Relaxed structures: amorphous SiO2/HfO2 with an oxide layer of 75% Ge and 25% W

Each slab has the added oxide between SiO2 below and HfO2 above. Learned potentials melted, quenched and relaxed it. DFT then relaxed only its middle, for up to 12 steps.

A slab (Ge6Hf24O114Si24W2), relaxed in r2SCAN:
170
Lattice="10.5 0 0 0 10.5 0 0 0 29" pbc="T T F"
O 7.008 1.477 5.006
O 7.602 4.289 5.039
O 7.91 9.407 5.091
O 3.692 1.853 5.206
O 3.615 4.779 5.307
O 8.846 6.849 5.264
O 2.352 7.379 5.382
O 5.194 10.15 5.41
O 0.074 8.82 5.614
O 2.514 9.981 5.708
Si 6.789 10.482 5.65
Si 7.038 2.917 5.776
Si 9.007 8.393 5.817
Si 7.943 5.652 5.911
Si 3.836 0.393 5.96
Si 3.943 3.288 5.961
Si 2.973 6.073 6.129
Si 1.629 8.667 6.103
O 6.534 6.389 6.224
O 5.534 3.272 6.316
O 8.116 2.613 6.942
O 1.665 5.462 6.88
O 4.109 6.675 7.135
O 2.869 3.189 7.19
O 8.678 5.124 7.275
O 6.96 10.434 7.271
O 8.649 8.45 7.415
O 0.127 3.354 7.494
O 3.984 0.674 7.566
Si 5.672 6.67 7.555
Si 1.584 4.051 7.658
O 1.655 8.47 7.729
Si 9.042 3.619 7.79
Si 7.398 9.168 8.191
O 6.181 8.06 8.251
O 5.913 5.393 8.523
O 10.27 9.894 8.839
Si 1.254 9.312 9.034
Si 3.707 0.615 9.145
O 1.764 4.339 9.235
O 2.184 0.101 9.28
O 8.755 3.696 9.376
O 3.975 2.142 9.562
O 7.812 9.753 9.633
Si 9.278 10.332 10.03
O 9.484 1.401 10.128
Si 5.72 5.391 10.165
O 1.229 8.334 10.329
O 4.532 10.235 10.269
O 4.372 6.211 10.572
Si 9.324 2.894 10.658
O 5.48 3.896 10.756
Si 1.629 4.243 10.826
O 7.024 6.111 10.855
Si 4.287 2.811 10.992
O 0.194 3.578 11.199
O 9.591 7.061 11.226
O 9.726 9.667 11.427
O 2.852 3.395 11.459
O 1.869 5.725 11.462
Si 0.108 8.311 11.508
O 8.212 2.788 11.816
Si 4.374 0.043 11.889
Si 3.37 6.251 11.856
Si 8.156 6.61 11.888
O 4.694 1.65 12.051
O 2.801 10.261 12.339
O 3.302 7.742 12.417
O 8.635 5.279 12.805
O 5.271 9.701 12.912
O 0.881 8.388 12.953
O 3.965 5.342 13.058
O 7.901 7.596 13.119
Si 2.442 8.893 13.149
Ge 8.092 3.636 13.307
O 6.394 3.46 13.799
Hf 9.076 6.543 14.546
O 9.164 3.324 14.569
Ge 4.089 5.791 14.744
O 3.003 9.04 14.688
O 5.178 7.12 14.816
Hf 5.305 9.086 14.83
O 6.15 0.826 14.913
W 5.838 2.495 15.325
O 4.318 4.056 15.32
O 9.713 8.348 15.414
O 7.861 5.635 15.619
O 2.651 6.156 15.614
O 10.48 5.644 15.653
O 7.053 8.796 15.907
O 1.056 0 16.248
O 1.647 2.63 16.279
O 7.056 3.004 16.427
Hf 9.053 4.11 16.49
O 4.441 2.009 16.554
Ge 3.22 3.265 16.568
O 4.641 9.685 16.619
W 8.607 8.78 16.741
Hf 2.566 9.364 16.791
O 9.483 2.183 16.931
Ge 0.518 1.432 17.072
Hf 1.393 5.941 17.172
O 5.645 6.005 17.641
O 1.413 7.903 17.618
O 8.86 10.296 17.579
O 2.921 4.507 17.744
O 0.061 4.528 17.818
O 8.736 7.476 17.949
O 3.029 0.318 18.224
O 8.135 4.369 18.397
O 3.782 8.071 18.417
Ge 6.489 4.8 18.723
Hf 5.059 10.173 18.716
O 0.374 0.999 18.788
O 6.709 0.744 19.016
Ge 5.181 7.05 18.994
O 5.187 3.791 19.135
O 6.288 8.497 19.073
Hf 8.62 0.81 19.493
O 1.526 5.918 19.452
Hf 10.205 4.29 19.736
O 1.411 3.168 19.82
Hf 3.205 4.189 19.809
O 6.622 6.166 19.945
Hf 8.104 7.621 19.937
Hf 2.302 7.811 19.865
Hf 2.111 0.894 19.958
O 4.012 6.252 20.22
O 1.418 9.487 20.177
O 3.687 2.308 20.339
O 9.25 2.575 20.299
O 9.395 6.127 20.343
O 8.943 9.487 20.257
O 4.085 9.729 20.37
O 2.738 0.814 21.975
O 7.988 0.797 21.974
O 2.739 4.308 21.968
O 7.988 4.298 21.969
O 2.738 7.816 21.971
O 7.988 7.8 21.972
O 0.018 0.807 22.17
O 5.268 0.805 22.167
O 0.017 4.305 22.17
O 5.267 4.305 22.164
O 0.015 7.81 22.172
O 5.267 7.808 22.166
Hf 4.156 6.057 22.45
Hf 4.152 2.556 22.453
Hf 9.403 2.554 22.456
Hf 9.405 6.054 22.455
Hf 4.151 9.557 22.457
Hf 9.401 9.557 22.459
Hf 1.488 0.81 23.561
Hf 6.737 0.8 23.559
Hf 1.493 4.307 23.556
Hf 6.74 4.3 23.554
Hf 1.49 7.81 23.558
Hf 6.739 7.801 23.557
O 8.033 2.549 23.927
O 2.786 2.563 23.93
O 8.037 6.044 23.927
O 2.789 6.06 23.922
O 8.032 9.545 23.933
O 2.784 9.561 23.932
O 0.343 2.559 23.986
O 5.591 2.553 23.981
O 0.348 6.059 23.981
O 5.595 6.054 23.978
O 0.341 9.562 23.988
O 5.59 9.553 23.985

A slab (Ge6Hf24O114Si24W2), relaxed in r2SCAN:
170
Lattice="10.5 0 0 0 10.5 0 0 0 30" pbc="T T F"
O 0.666 5.363 5.427
O 9.705 2.914 5.508
O 2.442 7.147 5.796
O 10.183 0.298 5.936
O 4.953 0.424 5.867
O 7.594 1.298 5.947
O 0.193 8.203 6.033
O 2.316 9.972 6.033
Si 10.303 4.247 6.242
Si 0.956 6.766 6.25
Si 9.18 1.547 6.285
O 4.221 5.457 6.275
O 5.508 2.968 6.402
Si 6.073 1.426 6.549
O 6.653 5.391 6.54
O 4.506 8.368 6.495
Si 0.749 9.684 6.499
Si 3.874 9.891 6.57
O 9.153 5.271 6.701
Si 3.725 6.947 6.732
Si 5.353 4.503 6.919
Si 7.882 5.614 7.545
O 0.578 3.699 7.563
O 0.909 6.389 7.849
O 9.308 1.839 7.884
O 6.154 0.969 8.115
O 0.769 9.697 8.132
O 3.804 10.355 8.134
O 7.91 7.113 8.196
O 3.369 6.848 8.329
O 5.13 4.514 8.54
Si 10.492 2.656 8.659
O 7.689 4.542 8.767
O 1.204 1.643 9.037
Si 2.011 6.292 9.035
Si 4.909 0.551 9.084
Si 1.029 0.072 9.495
Si 6.319 4.691 9.617
O 4.354 1.924 9.771
O 2.258 4.847 9.761
Si 7.726 7.104 9.793
O 9.896 3.344 9.988
O 6.418 6.194 10.186
O 1.507 7.265 10.236
O 5.369 10.164 10.344
O 9.08 6.5 10.438
O 2.327 10.11 10.374
O 7.398 8.471 10.554
O 10.295 10.493 10.601
O 6.18 3.626 10.78
Si 4.905 2.692 11.091
Si 2.426 4.486 11.355
Si 10.046 3.442 11.604
O 3.696 3.564 11.679
Si 5.392 0.047 11.934
O 1.106 3.749 11.898
Si 1.583 7.115 11.854
Si 9.213 6.257 12.039
Si 2.448 9.968 12.003
Si 6.952 8.248 12.104
Si 10.304 0.51 12.172
O 5.508 1.642 12.159
O 9.125 4.638 12.227
O 2.606 5.89 12.16
O 9.683 2.008 12.264
O 5.5 7.574 12.435
O 0.155 6.765 12.517
O 2.066 8.486 12.496
O 3.941 10.191 12.546
O 1.376 0.517 12.622
O 6.657 9.771 12.575
O 8.067 7.207 12.745
O 9.484 10.005 13.163
O 5.398 5.222 13.834
Ge 5.291 6.927 14.032
O 7.319 0.599 14.596
O 3.739 7.366 14.776
Ge 8.887 10.336 14.791
O 6.428 7.716 15.118
O 8.404 3.478 15.397
Hf 4.903 4.221 15.442
O 9.944 1.034 15.494
O 3.096 3.613 15.578
O 5.953 2.729 15.915
O 0.526 3.344 15.859
O 8.702 9.008 15.941
Ge 6.594 1.156 16.056
Ge 7.691 7.603 16.313
W 9.436 2.652 16.445
O 8.771 6.264 16.492
W 3.168 7.474 16.551
O 2.173 8.859 16.579
O 5.372 0.173 16.737
Ge 2.006 2.938 16.712
O 4.911 5.675 16.711
O 2.219 1.293 17.098
O 8.012 1.406 17.148
O 2.06 6.169 17.061
O 9.386 3.797 18.023
O 6.99 7.219 18.005
O 4.172 7.719 18.051
O 10.334 1.578 18.325
O 1.658 3.787 18.27
Hf 8.678 5.743 18.444
O 6.933 4.631 18.599
O 7.073 9.726 18.567
Hf 5.221 0.428 18.701
Hf 5.348 5.863 18.696
O 10.408 9.533 18.682
Hf 1.528 0.375 18.755
O 0.105 6.23 18.85
O 3.398 10.023 18.792
O 4.271 2.175 18.875
Ge 1.779 5.615 18.883
Hf 8.644 0.505 19.025
O 3.522 5.156 19.063
O 6.759 1.561 19.402
O 2.021 7.205 19.816
Hf 10.492 3.114 19.874
O 8.677 7.213 19.96
Hf 7.04 8.403 20.035
O 1.711 1.893 20.125
Hf 3.332 3.336 20.058
Hf 0.078 8.116 20.062
Hf 3.574 8.501 20.084
Hf 7.165 3.31 20.15
O 5.337 7.204 20.213
O 8.92 1.978 20.392
O 5.295 4.239 20.541
O 8.848 4.509 20.471
O 1.546 4.558 20.524
O 5.282 9.767 20.519
O 1.706 9.569 20.565
O 8.696 9.683 20.598
O 0 3.276 22.198
O 3.502 3.274 22.194
O 7.001 3.278 22.193
O 0.008 8.527 22.18
O 3.502 8.525 22.191
O 7.002 8.527 22.184
O 0.006 0.556 22.377
O 3.507 0.553 22.39
O 7.004 0.555 22.384
O 0.008 5.802 22.383
O 3.505 5.801 22.383
O 7.005 5.805 22.381
Hf 1.756 4.686 22.677
Hf 5.255 4.688 22.672
Hf 8.754 4.69 22.678
Hf 1.754 9.939 22.669
Hf 5.256 9.939 22.674
Hf 8.755 9.942 22.663
Hf 0.004 2.021 23.778
Hf 3.506 2.025 23.779
Hf 7.005 2.026 23.777
Hf 0.008 7.278 23.766
Hf 3.506 7.272 23.774
Hf 7.006 7.277 23.769
O 5.253 3.319 24.148
O 1.75 8.57 24.144
O 5.258 8.568 24.146
O 8.756 8.573 24.134
O 1.751 0.876 24.197
O 5.258 0.876 24.205
O 8.757 0.878 24.194
O 1.755 3.318 24.153
O 8.748 3.322 24.155
O 1.758 6.128 24.199
O 5.256 6.126 24.197
O 8.757 6.133 24.197

A slab (Ge6Hf24O114Si24W2), relaxed in r2SCAN:
170
Lattice="10.5 0 0 0 10.5 0 0 0 30" pbc="T T F"
O 6.724 8.22 5.336
O 9.567 7.525 5.357
O 1.742 6.793 5.813
O 4.538 7.1 5.857
Si 8.147 7.855 6.125
Si 0.199 6.823 6.335
Si 5.357 8.448 6.274
O 7.968 3.675 6.506
O 10.166 5.298 6.585
Si 3.17 6.574 6.585
O 4.016 9.436 6.616
O 6.979 1.038 6.798
O 5.403 3.307 6.786
O 3.407 5.007 6.837
O 8.493 9.266 6.907
O 7.877 6.436 6.97
Si 6.842 2.643 7.134
Si 8.683 5.002 7.191
O 6.141 8.973 7.631
Si 7.304 10.127 7.619
O 0.11 7.643 7.737
Si 4.506 4.257 7.752
O 3.148 7.397 7.99
Si 3.329 9.028 8.065
O 1.824 9.548 8.314
O 6.963 2.756 8.744
O 5.345 5.358 8.666
O 3.683 3.305 8.764
O 8.854 4.557 8.765
Si 0.592 8.653 8.901
O 7.638 0.006 9.145
O 9.391 1.949 9.391
O 4.172 9.455 9.38
O 10.077 9.801 9.385
Si 8.355 3.203 9.493
Si 9.049 0.419 9.844
O 0.856 7.672 10.118
Si 5.331 5.686 10.26
Si 3.529 3.434 10.445
O 4.408 6.993 10.542
Si 4.197 8.592 10.766
O 4.832 4.284 10.924
O 6.747 6.048 10.921
O 8.206 3.5 11.055
O 2.357 4.412 11.083
O 3.324 1.993 11.198
O 9.095 0.363 11.452
O 2.745 8.729 11.461
Si 1.318 7.989 11.624
O 5.311 9.25 11.725
O 1.044 1.006 12.18
O 1.237 6.517 12.263
Ge 9.098 4.133 12.404
Si 1.595 4.962 12.404
O 0.301 8.988 12.373
Si 10.293 0.023 12.493
O 0.311 3.989 12.537
O 8.793 5.856 12.5
Si 7.203 6.193 12.477
Si 2.553 1.456 12.556
O 6.91 7.664 13.014
Si 6.119 9.062 13.117
O 3.279 0.259 13.365
O 6.479 5.081 13.419
O 7.159 10.267 13.371
O 2.505 2.737 13.561
O 8.378 3.241 13.693
O 2.711 7.922 13.908
O 9.691 0.252 13.971
O 2.252 5.121 13.985
O 5.13 9.032 14.41
Si 7.156 4.012 14.467
Ge 3.442 9.426 14.486
Si 8.24 10.366 14.587
Ge 2.065 6.687 14.921
O 6.116 2.966 15.052
O 8.301 8.852 15.211
W 2.083 3.312 15.337
O 0.461 6.916 15.493
O 7.954 4.799 15.647
O 7.801 0.845 15.774
O 1.746 1.68 15.948
O 0.728 4.271 16.068
O 2.748 9.532 16.067
O 3.438 3.764 16.281
O 4.573 1.101 16.482
O 2.873 6.45 16.479
O 5.748 6 16.582
Hf 6.348 1.823 16.663
Si 7.982 8.422 16.718
O 8.453 6.87 17.003
Hf 10.455 5.913 17.136
Ge 7.307 5.296 17.215
Hf 2.943 0.56 17.318
O 6.514 8.748 17.254
Ge 4.311 6.339 17.451
O 9.063 9.318 17.633
O 6.549 3.615 17.682
O 9.086 4.576 17.952
O 6.718 0.747 18.629
O 4.338 7.698 18.568
O 1.87 1.693 18.675
O 1.08 5.241 18.749
O 10.491 7.426 18.667
O 4.041 5.231 18.891
O 4.052 10.413 18.926
O 7.041 5.74 19.005
Hf 5.712 9.233 19.029
O 4.157 2.767 19.117
O 0.627 9.976 19.182
W 9.642 8.989 19.341
Hf 2.312 3.647 19.395
Hf 5.823 3.872 19.576
Ge 9.275 3.984 19.588
O 7.713 8.71 19.668
O 0.145 3.004 19.932
O 7.861 3.05 19.952
Hf 0.873 1.091 20.478
Hf 7.35 1.131 20.486
Hf 0.777 6.492 20.467
Hf 3.997 6.651 20.518
O 2.308 7.653 20.538
Hf 4.03 1.225 20.558
Hf 7.47 6.865 20.63
O 9.287 0.155 20.711
O 5.676 7.798 20.678
O 9.29 5.274 20.816
O 5.766 2.382 20.949
O 9.592 7.833 20.872
O 2.406 2.48 21.019
O 2.362 5.113 20.977
O 5.79 10.367 20.96
O 5.768 5.257 21.061
O 2.402 10.461 21.084
O 0.576 1.073 22.659
O 4.087 1.075 22.657
O 7.58 1.08 22.657
O 0.584 6.323 22.652
O 4.079 6.325 22.654
O 7.579 6.328 22.651
O 0.581 3.794 22.848
O 4.08 3.796 22.844
O 0.579 9.046 22.849
O 7.579 9.051 22.848
O 7.58 3.801 22.852
O 4.08 9.047 22.853
Hf 2.33 4.912 23.135
Hf 5.829 4.914 23.134
Hf 9.332 4.912 23.134
Hf 2.329 10.16 23.14
Hf 5.83 10.166 23.141
Hf 9.329 10.166 23.14
Hf 0.579 2.327 24.242
Hf 4.081 2.328 24.239
Hf 7.58 2.328 24.243
Hf 0.579 7.573 24.238
Hf 4.079 7.575 24.24
Hf 7.579 7.578 24.236
O 2.332 1.031 24.609
O 5.834 1.033 24.617
O 9.327 1.032 24.617
O 2.33 6.279 24.61
O 5.829 6.282 24.609
O 9.332 6.282 24.606
O 2.331 3.473 24.665
O 5.827 3.476 24.663
O 9.331 3.475 24.666
O 2.326 8.722 24.668
O 5.83 8.724 24.666
O 9.328 8.723 24.665

A slab (Ge6Hf24O114Si24W2), relaxed in r2SCAN:
170
Lattice="10.5 0 0 0 10.5 0 0 0 30" pbc="T T F"
O 8.241 4.316 5.406
O 5.349 4.508 5.539
O 0.232 5.026 5.525
O 10.277 2.437 5.928
O 2.716 5.594 5.939
O 0.695 7.567 5.996
Si 9.689 3.949 6.112
Si 6.854 4.629 6.221
O 0.072 10.287 6.174
Si 1.188 6.043 6.343
O 8.18 1.117 6.368
O 2.595 9.152 6.355
Si 3.985 4.705 6.464
O 5.634 1.477 6.588
Si 9.772 1.103 6.726
O 3.477 3.138 6.703
O 6.851 6.189 6.731
Si 0.996 9.025 6.662
O 5.046 8.304 7.167
Si 7.044 1.832 7.283
Si 4.295 1.884 7.4
O 6.988 3.467 7.372
Si 3.743 9.258 7.504
O 3.729 0.395 7.717
O 9.613 4.097 7.739
O 4.532 5.652 7.715
Si 5.669 6.847 7.67
O 0.929 5.877 7.954
O 0.747 9.041 8.273
O 9.845 1.242 8.377
O 7.288 1.22 8.779
O 4.702 2.615 8.784
Si 10.188 5.199 8.777
O 3.22 8.6 8.897
O 8.946 6.193 9.062
O 6.398 7.083 9.095
Si 8.713 1.327 9.514
Si 1.73 8.799 9.556
Si 7.748 6.822 9.927
O 0.404 4.549 10.061
Si 4.483 3.135 10.313
O 8.464 8.19 10.332
O 3.08 3.956 10.359
O 1.121 7.545 10.373
O 8.762 2.615 10.467
O 8.796 0.145 10.575
O 1.891 9.951 10.701
O 5.707 4.057 10.878
Si 1.655 4.3 11.072
O 4.467 1.852 11.317
O 7.244 6.081 11.262
Si 8.144 9.403 11.305
O 6.513 9.293 11.582
O 1.28 2.997 11.928
O 1.813 5.671 11.94
Si 1.052 7.098 11.934
Si 8.353 2.461 12.048
Si 6.676 4.76 11.993
O 6.954 1.612 12.273
Si 2.18 9.935 12.314
O 8.017 3.971 12.438
O 10.034 6.953 12.511
O 8.956 9.308 12.703
O 3.747 10.273 12.651
W 5.23 1.007 12.844
O 1.736 8.365 12.818
O 9.564 1.898 12.923
O 1.291 0.581 12.994
Si 0.67 2.079 13.118
Ge 6.136 8.596 13.197
O 5.939 4.92 13.423
Si 9.038 7.863 13.456
O 7.442 7.495 13.596
O 4.68 7.769 13.624
O 6.072 10.213 13.903
O 4.845 2.069 14.13
O 0.987 2.783 14.511
O 1.324 5.714 14.647
O 9.644 7.884 14.926
Ge 6.514 5.068 15.098
Ge 1.648 4.172 15.373
Ge 4.521 7.496 15.408
Hf 1.22 7.624 15.364
O 8.087 5.654 15.5
O 1.659 9.6 15.562
O 5.194 5.967 15.739
O 3.273 3.698 15.764
O 2.997 7.342 16.11
O 5.309 8.89 16.073
O 6.329 3.731 16.292
Hf 4.571 2.468 16.538
O 7.805 9.001 16.578
O 3.503 0.798 16.67
O 6.188 0.977 16.683
Hf 8.629 7.136 16.81
Si 2.148 10.442 16.834
O 0.792 4.196 16.886
O 0.311 7.314 17.081
O 0.986 1.039 17.247
W 6.372 9.849 17.327
O 6.781 6.65 17.723
O 2.247 9.457 18.199
Hf 6.904 4.432 18.282
O 8.833 5.158 18.319
O 4.678 3.012 18.444
O 5.072 9.183 18.616
Hf 0.301 4.372 18.699
O 9.024 7.778 18.736
O 7.365 10.263 18.833
Ge 0.631 1.015 18.944
O 3.962 6.279 18.917
Hf 0.654 8.13 18.972
O 10.128 2.464 19.128
O 10.28 9.998 19.188
O 7.443 2.911 19.423
Hf 5.648 7.233 19.364
O 0.751 6.139 19.534
O 2.032 3.977 19.724
O 2.091 1.075 19.914
O 6.708 5.499 19.973
Hf 3.468 9.657 20.098
Hf 3.6 2.709 20.178
Hf 8.58 6.366 20.254
O 2.126 8.07 20.341
Hf 8.533 9.532 20.288
Hf 2.751 5.937 20.36
Ge 8.771 2.675 20.503
O 7.248 7.945 20.52
O 4.451 0.884 20.745
O 9.514 4.346 20.753
O 9.171 0.991 20.884
O 4.252 4.467 20.882
O 9.862 7.99 20.876
O 4.547 8.077 20.856
O 3.231 2.711 22.44
O 8.481 2.705 22.44
O 3.23 6.206 22.439
O 8.48 6.209 22.439
O 3.229 9.705 22.438
O 8.479 9.707 22.441
O 0.511 2.706 22.636
O 5.759 2.706 22.637
O 0.509 6.202 22.636
O 5.759 6.208 22.635
O 0.507 9.705 22.636
O 5.76 9.707 22.636
Hf 4.647 0.956 22.92
Hf 9.896 0.956 22.922
Hf 4.645 4.457 22.923
Hf 9.896 4.454 22.923
Hf 4.645 7.958 22.922
Hf 9.895 7.953 22.922
Hf 1.983 2.706 24.026
Hf 7.233 2.706 24.026
Hf 1.983 6.203 24.026
Hf 7.231 6.207 24.025
Hf 1.982 9.704 24.023
Hf 7.233 9.706 24.027
O 0.838 0.956 24.449
O 3.279 0.958 24.391
O 8.53 0.959 24.398
O 3.279 4.459 24.398
O 6.086 4.458 24.45
O 8.527 4.457 24.395
O 0.838 7.954 24.446
O 3.28 7.956 24.396
O 6.088 7.959 24.449
O 8.53 7.957 24.398
O 6.087 0.956 24.451
O 0.836 4.454 24.452

A slab (Ge6Hf24O114Si24W2), relaxed in r2SCAN:
170
Lattice="10.5 0 0 0 10.5 0 0 0 30" pbc="T T F"
O 6.974 1.133 5.422
O 1.548 0.157 5.646
O 4.211 0.313 5.603
O 9.504 0.503 5.612
O 8.792 3.213 5.612
Si 8.408 1.641 6.011
O 10.424 8.464 6.14
Si 5.689 0.572 6.273
Si 2.854 0.858 6.318
O 9.564 5.928 6.26
Si 0.152 10.073 6.306
O 3.076 2.492 6.393
O 7.142 5.053 6.539
Si 8.686 4.574 6.557
O 6.045 9.573 6.767
Si 9.586 7.378 7.037
O 8.088 7.968 7.136
O 4.683 4.481 7.156
O 5.433 1.809 7.309
Si 4.251 2.934 7.455
O 8.391 1.663 7.645
Si 5.97 5.375 7.602
O 5.741 6.997 7.682
Si 6.633 8.383 7.68
O 2.651 0.529 7.929
O 0.215 10.229 7.941
O 0.504 2.255 7.984
O 9.149 4.119 8.051
Si 9.465 2.589 8.447
Si 1.196 0.878 8.562
O 10.138 7.206 8.571
O 3.826 2.789 8.995
O 6.43 4.784 9.038
O 6.766 9.087 9.122
O 9.307 2.197 9.999
Si 0.323 7.092 10.042
O 1.948 7.363 10.04
O 4.108 8.968 10.004
O 1.237 1.146 10.145
Si 5.673 9.392 10.322
Si 3.528 3.461 10.416
O 2.03 4.004 10.394
O 5.691 0.467 10.629
Si 6.103 4.504 10.585
O 4.495 4.732 10.741
O 0.119 5.66 10.848
O 6.378 2.939 10.912
Si 2.901 8.349 10.929
O 10.128 8.3 10.885
Si 10.461 1.704 11.027
Si 5.446 1.763 11.54
O 3.899 2.295 11.492
Si 0.982 4.446 11.536
O 6.897 5.444 11.629
O 1.866 9.421 11.601
O 6.076 8.599 11.691
O 10.07 0.365 11.832
O 0.227 3.039 11.916
Si 0.263 9.392 11.909
O 3.677 7.636 12.178
O 1.769 4.901 12.876
Si 5.082 8.074 12.87
O 5.8 1.462 13.089
O 7.442 3.701 13.38
O 10.436 8.895 13.398
O 8.74 6.499 13.52
W 7.184 5.553 13.556
O 5.778 6.763 13.564
O 4.897 9.191 14.015
Ge 6.865 2.219 14.218
O 8.242 1.156 14.4
Ge 2.261 4.239 14.427
Ge 9.576 7.836 14.418
O 2.857 2.591 14.514
O 0.305 1.346 14.734
O 2.575 10.243 14.659
O 3.41 5.431 15.014
O 8.289 8.67 15.235
Ge 1.967 1.255 15.293
O 6.956 5.243 15.286
Si 3.892 9.498 15.276
O 0.855 4.187 15.442
O 0.274 7.135 15.399
Si 9.402 1.475 15.492
O 6.268 2.642 15.786
O 3.559 8.013 15.859
O 9.074 2.866 16.244
Si 3.536 6.456 16.283
O 4.435 0.009 16.409
Hf 0.293 5.612 16.601
O 9.298 0.424 16.794
Ge 8.336 9.382 16.84
Hf 7.497 3.9 16.925
O 8.825 5.659 16.937
O 1.885 1.202 17.01
O 4.865 6.056 17.123
O 2.174 6.245 17.185
O 6.846 10.053 17.305
Hf 5.429 0.831 17.937
O 9.025 8.317 18.009
O 6.842 2.32 18.327
O 6.844 5.135 18.48
O 8.697 3.697 18.72
O 0.223 5.525 18.715
O 1.003 7.859 18.721
Hf 8.968 1.599 18.825
O 3.848 2.012 18.828
O 0.337 2.691 18.838
Ge 5.351 6.258 18.824
Hf 8.539 6.455 18.802
O 3.052 4.822 18.939
O 6.714 7.482 18.911
Hf 1.833 1.367 18.973
O 3.782 7.271 19.149
O 10.489 0.251 19.268
W 1.998 6.327 19.336
O 5.223 10.072 19.498
O 7.915 0.233 19.82
O 2.245 10.185 20.067
Hf 7.143 3.851 20.234
O 5.277 5.109 20.233
Hf 0.341 9.044 20.165
Hf 3.821 3.505 20.296
Hf 10.367 4.051 20.267
Hf 7.113 9.048 20.282
Hf 3.795 8.942 20.373
O 8.697 5.32 20.547
O 8.977 8.045 20.599
O 2.027 2.591 20.754
O 5.57 2.618 20.834
O 8.897 2.566 20.798
O 1.486 5.347 20.765
O 2.026 7.742 20.837
O 5.472 7.982 20.962
O 3.697 3.776 22.448
O 0.204 9.024 22.444
O 3.701 9.023 22.443
O 7.209 9.024 22.445
O 0.205 3.776 22.451
O 7.208 3.774 22.451
O 0.202 1.248 22.645
O 3.699 1.247 22.643
O 7.205 1.246 22.64
O 0.2 6.495 22.644
O 3.703 6.496 22.643
O 7.201 6.494 22.64
Hf 1.951 2.363 22.934
Hf 5.452 2.36 22.927
Hf 8.954 2.364 22.932
Hf 1.951 7.61 22.925
Hf 5.453 7.611 22.928
Hf 8.952 7.612 22.926
Hf 0.201 5.025 24.037
Hf 3.7 5.024 24.035
Hf 7.202 5.026 24.034
Hf 0.201 10.272 24.031
Hf 3.701 10.271 24.03
Hf 7.204 10.275 24.03
O 1.954 3.728 24.411
O 5.449 3.729 24.399
O 8.957 3.73 24.409
O 1.954 8.975 24.4
O 5.453 8.979 24.398
O 8.955 8.978 24.401
O 1.951 0.918 24.461
O 5.452 0.919 24.453
O 8.951 0.921 24.459
O 1.95 6.172 24.458
O 5.453 6.172 24.461
O 8.948 6.173 24.458
